Relaxed structures from a DFT study of Hf on Mo's site in free-standing monolayer 2H-MoSe2

They can include metastable forms and reference structures, such as a clean host or a free molecule. Learned potentials proposed many of the starting structures, and made any amorphous part.

A slab (HfMo35Se72, charge -2), relaxed in HSE06:
108
Lattice="19.6876 0 0 -9.8438 17.05 0 0 0 19" pbc="T T F"
Se 0 1.991 7.806
Se -1.648 4.767 7.846
Se 1.647 4.767 7.846
Se -3.28 7.589 7.848
Se 0 7.591 7.848
Se 3.28 7.588 7.848
Se -4.912 10.415 7.848
Se -1.637 10.421 7.848
Se 1.637 10.421 7.848
Se 4.912 10.415 7.848
Se -6.538 13.24 7.847
Se 6.539 13.24 7.846
Se -3.269 13.254 7.849
Se 0 13.256 7.848
Se 3.27 13.254 7.849
Se -8.118 16.054 7.806
Se -4.891 16.092 7.846
Se -1.631 16.096 7.848
Se 1.632 16.096 7.848
Se 4.892 16.093 7.846
Se 8.119 16.054 7.806
Se 3.278 1.892 7.863
Se 6.565 1.891 7.853
Se 9.844 1.892 7.852
Se 13.124 1.891 7.853
Se 16.41 1.892 7.864
Se 4.92 4.738 7.853
Se 8.203 4.735 7.853
Se 11.485 4.736 7.853
Se 14.767 4.739 7.853
Se 6.56 7.579 7.852
Se 9.844 7.578 7.853
Se 13.127 7.579 7.852
Se 8.199 10.42 7.853
Se 11.488 10.42 7.853
Se 9.844 13.266 7.864
Hf 0.001 0 9.5
Mo 4.927 2.844 9.5
Mo 8.206 2.84 9.5
Mo 11.483 2.84 9.5
Mo 14.761 2.844 9.5
Mo -1.66 2.897 9.5
Mo 1.66 2.896 9.5
Mo -3.284 5.707 9.5
Mo 0 5.708 9.5
Mo 3.283 5.706 9.5
Mo 6.562 5.685 9.5
Mo 9.844 5.683 9.5
Mo 13.125 5.686 9.5
Mo -4.917 8.528 9.5
Mo -1.639 8.535 9.5
Mo 1.64 8.534 9.5
Mo 4.917 8.528 9.5
Mo 8.201 8.524 9.5
Mo 11.486 8.524 9.5
Mo -6.543 11.353 9.5
Mo -3.272 11.362 9.5
Mo 0 11.366 9.5
Mo 3.273 11.362 9.5
Mo 6.543 11.353 9.5
Mo 9.843 11.362 9.5
Mo -8.165 14.164 9.5
Mo -4.9 14.196 9.5
Mo -1.632 14.202 9.5
Mo 1.633 14.202 9.501
Mo 4.9 14.196 9.5
Mo 8.165 14.164 9.5
Mo -6.504 17.039 9.5
Mo -3.259 17.04 9.5
Mo 0 17.044 9.5
Mo 3.26 17.04 9.501
Mo 6.505 17.039 9.5
Se 3.278 1.892 11.136
Se 6.565 1.891 11.147
Se 9.844 1.892 11.148
Se 13.124 1.891 11.148
Se 16.41 1.892 11.136
Se 4.92 4.738 11.147
Se 8.202 4.735 11.148
Se 11.485 4.736 11.148
Se 14.767 4.739 11.148
Se 6.56 7.578 11.148
Se 9.844 7.578 11.148
Se 13.127 7.579 11.148
Se 8.199 10.419 11.147
Se 11.488 10.42 11.147
Se 9.844 13.266 11.137
Se 0 1.991 11.194
Se -1.647 4.767 11.154
Se 1.647 4.767 11.154
Se -3.28 7.589 11.153
Se 0 7.591 11.152
Se 3.28 7.588 11.152
Se -4.912 10.415 11.153
Se -1.637 10.421 11.152
Se 1.637 10.421 11.152
Se 4.912 10.415 11.153
Se -6.539 13.24 11.154
Se 6.539 13.24 11.154
Se -3.269 13.254 11.152
Se 0.001 13.256 11.153
Se 3.27 13.254 11.152
Se -8.118 16.055 11.194
Se -4.891 16.093 11.154
Se -1.631 16.096 11.153
Se 1.632 16.096 11.153
Se 4.892 16.093 11.154
Se 8.119 16.054 11.194

A slab (HfMo35Se72, charge +1, net moment 3 μB), relaxed in rev-vdW-DF2:
108
Lattice="19.8217 0 0 -9.9108 17.1661 0 0 0 19" pbc="T T F"
Se 3.303 1.906 7.839
Se 6.614 1.911 7.825
Se 9.911 1.91 7.82
Se 13.208 1.911 7.824
Se 16.52 1.907 7.838
Se 0 2.017 7.808
Se -1.665 4.82 7.814
Se 1.666 4.819 7.816
Se 4.961 4.773 7.827
Se 8.261 4.77 7.826
Se 11.561 4.77 7.825
Se 14.861 4.774 7.825
Se -3.307 7.642 7.824
Se 0.001 7.646 7.827
Se 3.308 7.641 7.826
Se 6.609 7.628 7.825
Se 9.91 7.627 7.827
Se 13.212 7.629 7.822
Se -4.947 10.48 7.823
Se -1.648 10.491 7.822
Se 1.649 10.491 7.823
Se 4.947 10.479 7.825
Se 8.258 10.482 7.827
Se 11.563 10.483 7.826
Se -6.57 13.314 7.813
Se -3.289 13.342 7.824
Se 0.001 13.346 7.821
Se 3.289 13.342 7.825
Se 6.57 13.313 7.814
Se 9.911 13.352 7.838
Se -8.162 16.157 7.807
Se -4.904 16.199 7.812
Se -1.639 16.21 7.821
Se 1.64 16.21 7.821
Se 4.905 16.198 7.813
Se 8.164 16.156 7.807
Hf 0.001 -0.001 9.5
Mo 6.629 -0.001 9.498
Mo 9.911 0.004 9.497
Mo 13.194 -0.001 9.498
Mo -1.673 2.945 9.5
Mo 1.674 2.944 9.501
Mo 4.961 2.863 9.5
Mo 8.265 2.861 9.499
Mo 11.558 2.861 9.498
Mo 14.862 2.864 9.499
Mo -3.313 5.741 9.5
Mo 0 5.742 9.502
Mo 3.313 5.74 9.502
Mo 6.61 5.726 9.501
Mo 9.911 5.722 9.5
Mo 13.212 5.727 9.499
Mo -1.654 8.592 9.501
Mo 1.654 8.592 9.502
Mo 4.959 8.581 9.502
Mo 8.257 8.579 9.502
Mo 11.565 8.579 9.5
Mo 14.863 8.581 9.5
Mo -6.596 11.427 9.5
Mo -3.296 11.437 9.499
Mo 0 11.444 9.5
Mo 3.297 11.437 9.501
Mo 6.596 11.426 9.501
Mo 9.911 11.438 9.501
Mo -8.197 14.244 9.499
Mo 8.198 14.244 9.5
Mo -4.938 14.295 9.499
Mo -1.642 14.302 9.498
Mo 1.643 14.302 9.498
Mo 4.938 14.295 9.499
Mo -6.523 17.143 9.5
Mo 6.524 17.143 9.499
Se 3.303 1.906 11.162
Se 6.615 1.909 11.173
Se 9.912 1.909 11.176
Se 13.208 1.91 11.172
Se 16.519 1.907 11.16
Se 0 2.017 11.193
Se -1.666 4.819 11.187
Se 1.665 4.818 11.187
Se 4.962 4.772 11.175
Se 8.262 4.769 11.174
Se 11.561 4.769 11.173
Se 14.86 4.773 11.174
Se -3.308 7.642 11.177
Se 0 7.646 11.177
Se 3.308 7.641 11.179
Se 6.61 7.627 11.179
Se 9.911 7.626 11.174
Se 13.213 7.628 11.177
Se -4.947 10.481 11.176
Se -1.648 10.493 11.178
Se 1.649 10.493 11.179
Se 4.947 10.481 11.178
Se 8.258 10.483 11.175
Se 11.564 10.483 11.174
Se -6.569 13.315 11.185
Se -3.288 13.343 11.173
Se 0 13.348 11.177
Se 3.289 13.344 11.175
Se 6.57 13.315 11.186
Se 9.911 13.353 11.162
Se -8.162 16.156 11.192
Se -4.903 16.198 11.185
Se -1.638 16.21 11.175
Se 1.639 16.21 11.175
Se 4.904 16.199 11.185
Se 8.163 16.157 11.192

A slab (HfMo35Se72, net moment 2 μB), relaxed in rev-vdW-DF2:
108
Lattice="19.8217 0 0 -9.9108 17.1661 0 0 0 19" pbc="T T F"
Se 3.315 1.914 7.825
Se 6.615 1.908 7.829
Se 9.91 1.908 7.826
Se 13.211 1.908 7.828
Se 16.526 1.905 7.844
Se -0.003 2.012 7.791
Se -1.662 4.818 7.816
Se 1.666 4.797 7.83
Se 4.96 4.775 7.828
Se 8.261 4.769 7.825
Se 11.561 4.768 7.828
Se 14.862 4.772 7.826
Se -3.305 7.641 7.826
Se 0.002 7.645 7.824
Se 3.305 7.641 7.821
Se 6.607 7.628 7.826
Se 9.91 7.628 7.828
Se 13.214 7.628 7.824
Se -4.947 10.483 7.826
Se -1.648 10.492 7.823
Se 1.648 10.491 7.824
Se 4.946 10.48 7.824
Se 8.258 10.486 7.827
Se 11.563 10.485 7.826
Se -6.568 13.318 7.814
Se -3.289 13.346 7.825
Se -0.001 13.348 7.824
Se 3.288 13.342 7.826
Se 6.567 13.314 7.811
Se 9.913 13.36 7.846
Se -8.17 16.156 7.791
Se -4.924 16.21 7.83
Se -1.641 16.208 7.821
Se 1.639 16.209 7.824
Se 4.905 16.196 7.812
Se 8.171 16.161 7.821
Hf 0.041 0.022 9.5
Mo 3.348 0.013 9.5
Mo 9.909 -0.001 9.5
Mo -1.66 2.943 9.5
Mo 1.683 2.892 9.5
Mo 4.962 2.865 9.5
Mo 8.263 2.865 9.5
Mo 11.561 2.859 9.5
Mo 14.864 2.865 9.5
Mo -3.312 5.738 9.5
Mo -0.003 5.746 9.5
Mo 3.314 5.748 9.5
Mo 6.613 5.723 9.5
Mo 9.91 5.721 9.5
Mo 13.213 5.725 9.5
Mo -1.65 8.592 9.5
Mo 1.655 8.59 9.5
Mo 4.953 8.582 9.5
Mo 8.256 8.582 9.5
Mo 11.565 8.58 9.5
Mo 14.864 8.582 9.5
Mo -6.598 11.429 9.5
Mo -3.295 11.44 9.5
Mo 0 11.444 9.5
Mo 3.296 11.438 9.5
Mo 6.594 11.428 9.5
Mo 9.912 11.439 9.5
Mo 8.186 14.245 9.5
Mo -8.189 14.254 9.5
Mo -4.937 14.291 9.5
Mo -1.644 14.304 9.5
Mo 1.643 14.302 9.5
Mo 4.937 14.294 9.5
Mo 6.52 17.136 9.5
Mo -3.277 17.161 9.5
Mo 3.283 17.162 9.5
Se 3.315 1.914 11.176
Se 6.615 1.908 11.171
Se 9.91 1.908 11.174
Se 13.211 1.908 11.172
Se 16.525 1.905 11.156
Se -0.003 2.012 11.209
Se -1.662 4.818 11.185
Se 1.666 4.797 11.17
Se 4.96 4.775 11.172
Se 8.261 4.769 11.175
Se 11.561 4.768 11.172
Se 14.862 4.772 11.174
Se -3.305 7.641 11.174
Se 0.002 7.645 11.176
Se 3.305 7.641 11.179
Se 6.607 7.628 11.174
Se 9.91 7.628 11.172
Se 13.214 7.628 11.175
Se -4.947 10.483 11.174
Se -1.648 10.492 11.177
Se 1.648 10.491 11.176
Se 4.946 10.48 11.176
Se 8.258 10.486 11.173
Se 11.564 10.485 11.174
Se -6.568 13.318 11.187
Se -3.289 13.346 11.176
Se -0.001 13.348 11.176
Se 3.288 13.342 11.174
Se 6.567 13.314 11.189
Se 9.913 13.359 11.154
Se -8.17 16.157 11.209
Se -4.924 16.21 11.17
Se -1.641 16.208 11.179
Se 1.638 16.209 11.176
Se 4.905 16.196 11.188
Se 8.172 16.161 11.179

A slab (HfMo35Se72, charge -1, net moment 1 μB), relaxed in rev-vdW-DF2:
108
Lattice="19.8217 0 0 -9.9108 17.1661 0 0 0 19" pbc="T T F"
Se 3.31 1.908 7.832
Se 6.612 1.906 7.829
Se 9.912 1.906 7.827
Se 13.216 1.906 7.827
Se 0 2 7.804
Se -1.657 4.818 7.811
Se 1.663 4.798 7.825
Se 4.956 4.773 7.83
Se 8.26 4.769 7.828
Se 11.564 4.768 7.83
Se 14.869 4.768 7.828
Se -3.304 7.641 7.827
Se 0.003 7.645 7.825
Se 3.304 7.641 7.822
Se 6.606 7.63 7.829
Se 9.911 7.628 7.828
Se 13.216 7.63 7.827
Se -4.947 10.488 7.824
Se -1.649 10.494 7.824
Se 1.648 10.492 7.825
Se 4.945 10.484 7.822
Se 8.256 10.487 7.83
Se 11.566 10.487 7.829
Se -6.592 13.334 7.828
Se -3.296 13.347 7.825
Se -0.002 13.348 7.824
Se 3.291 13.341 7.825
Se 6.587 13.327 7.825
Se 9.914 13.345 7.831
Se -8.18 16.167 7.765
Se -4.932 16.208 7.828
Se -1.645 16.207 7.824
Se 1.641 16.207 7.827
Se 4.91 16.191 7.81
Se 8.179 16.166 7.804
Se 16.537 1.897 7.853
Mo 3.344 0.002 9.5
Mo 1.683 2.905 9.5
Mo 4.962 2.863 9.5
Mo 8.263 2.862 9.5
Mo 11.564 2.857 9.5
Mo 14.865 2.861 9.5
Mo -1.647 2.954 9.5
Mo -3.305 5.738 9.5
Mo -0.003 5.746 9.5
Mo 3.308 5.748 9.5
Mo 6.609 5.724 9.5
Mo 9.911 5.722 9.5
Mo 13.219 5.723 9.5
Mo -4.954 8.586 9.5
Mo -1.65 8.594 9.5
Mo 1.654 8.592 9.5
Mo 4.951 8.586 9.5
Mo 8.258 8.58 9.5
Mo 11.564 8.579 9.5
Mo -6.592 11.43 9.5
Mo -3.297 11.441 9.5
Mo -0.001 11.445 9.5
Mo 3.297 11.438 9.5
Mo 6.587 11.427 9.5
Mo 9.912 11.437 9.5
Mo -4.939 14.296 9.5
Mo -1.646 14.301 9.5
Mo 1.644 14.298 9.5
Mo 4.934 14.295 9.5
Mo 8.237 14.257 9.5
Mo 11.581 14.269 9.5
Hf -9.863 17.139 9.5
Mo 6.53 17.115 9.499
Mo -3.284 17.16 9.5
Mo -0.002 17.163 9.5
Mo 3.289 17.16 9.5
Se 16.536 1.896 11.146
Se 3.31 1.908 11.169
Se 6.612 1.906 11.171
Se 9.912 1.906 11.172
Se 13.216 1.905 11.172
Se 0 2 11.196
Se -1.657 4.818 11.189
Se 1.663 4.798 11.175
Se 4.956 4.773 11.17
Se 8.26 4.769 11.172
Se 11.564 4.767 11.169
Se 14.869 4.768 11.172
Se -3.304 7.641 11.173
Se 0.002 7.645 11.174
Se 3.304 7.641 11.178
Se 6.606 7.63 11.171
Se 9.911 7.628 11.172
Se 13.216 7.63 11.172
Se -4.947 10.488 11.176
Se -1.649 10.494 11.175
Se 1.648 10.493 11.175
Se 4.945 10.484 11.177
Se 8.256 10.487 11.17
Se 11.566 10.487 11.171
Se -6.592 13.333 11.172
Se -3.295 13.347 11.174
Se -0.002 13.348 11.175
Se 3.291 13.341 11.174
Se 6.587 13.327 11.174
Se 9.913 13.345 11.169
Se -8.181 16.167 11.235
Se -4.932 16.208 11.173
Se -1.645 16.207 11.176
Se 1.641 16.207 11.173
Se 4.91 16.192 11.188
Se 8.179 16.166 11.195

A slab (HfMo35Se72, charge -2), relaxed in rev-vdW-DF2:
108
Lattice="19.8217 0 0 -9.9108 17.1661 0 0 0 19" pbc="T T F"
Se 3.297 1.903 7.843
Se 6.606 1.903 7.831
Se 9.91 1.904 7.827
Se 13.216 1.904 7.828
Se 16.526 1.903 7.84
Se 0.001 1.994 7.789
Se -1.656 4.798 7.823
Se 1.656 4.797 7.825
Se 4.951 4.769 7.832
Se 8.257 4.767 7.83
Se 11.564 4.768 7.829
Se 14.871 4.77 7.829
Se -3.301 7.64 7.825
Se 0 7.642 7.825
Se 3.301 7.639 7.826
Se 6.603 7.63 7.83
Se 9.91 7.631 7.829
Se 13.217 7.632 7.828
Se -4.945 10.487 7.824
Se -1.648 10.492 7.824
Se 1.648 10.492 7.824
Se 4.945 10.486 7.823
Se 8.256 10.493 7.829
Se 11.566 10.494 7.83
Se -6.585 13.334 7.824
Se -3.293 13.345 7.825
Se -0.001 13.346 7.822
Se 3.292 13.344 7.822
Se 6.585 13.333 7.82
Se 9.911 13.36 7.839
Se -8.182 16.169 7.789
Se -4.927 16.202 7.822
Se -1.645 16.205 7.824
Se 1.644 16.205 7.822
Se 4.928 16.202 7.819
Se 8.186 16.17 7.786
Hf 0.001 0.001 9.501
Mo -1.664 2.914 9.5
Mo 1.664 2.913 9.502
Mo 4.957 2.862 9.502
Mo 8.26 2.858 9.499
Mo 11.562 2.858 9.497
Mo 14.865 2.862 9.498
Mo -3.304 5.744 9.499
Mo -0.001 5.747 9.501
Mo 3.304 5.744 9.502
Mo 6.605 5.724 9.5
Mo 9.911 5.722 9.498
Mo 13.217 5.724 9.498
Mo -4.95 8.587 9.499
Mo -1.65 8.593 9.499
Mo 1.65 8.593 9.5
Mo 4.949 8.587 9.499
Mo 8.256 8.584 9.499
Mo 11.564 8.584 9.498
Mo -6.587 11.433 9.499
Mo -3.294 11.44 9.499
Mo 0 11.444 9.498
Mo 3.294 11.44 9.498
Mo 6.587 11.433 9.498
Mo 9.91 11.443 9.498
Mo -8.222 14.267 9.5
Mo -4.934 14.294 9.5
Mo -1.644 14.298 9.498
Mo 1.644 14.298 9.496
Mo 4.934 14.293 9.496
Mo 8.221 14.267 9.498
Mo -6.553 17.15 9.502
Mo 6.555 17.149 9.497
Mo -3.285 17.154 9.5
Mo 0 17.159 9.497
Mo 3.285 17.155 9.496
Se 3.297 1.903 11.161
Se 6.608 1.903 11.17
Se 9.912 1.904 11.168
Se 13.215 1.903 11.166
Se 16.524 1.902 11.156
Se -0.001 1.994 11.214
Se -1.657 4.798 11.177
Se 1.656 4.798 11.178
Se 4.952 4.77 11.171
Se 8.258 4.767 11.169
Se 11.565 4.767 11.167
Se 14.87 4.77 11.168
Se -3.302 7.64 11.174
Se -0.001 7.644 11.175
Se 3.301 7.64 11.175
Se 6.604 7.632 11.169
Se 9.911 7.631 11.168
Se 13.217 7.631 11.168
Se -4.945 10.487 11.174
Se -1.648 10.493 11.174
Se 1.648 10.493 11.173
Se 4.945 10.488 11.173
Se 8.255 10.494 11.167
Se 11.566 10.493 11.167
Se -6.585 13.333 11.176
Se -3.291 13.344 11.173
Se 0.001 13.347 11.173
Se 3.292 13.345 11.171
Se 6.584 13.333 11.174
Se 9.909 13.359 11.159
Se -8.184 16.168 11.213
Se -4.926 16.201 11.179
Se -1.643 16.205 11.173
Se 1.644 16.205 11.171
Se 4.927 16.201 11.174
Se 8.184 16.169 11.211
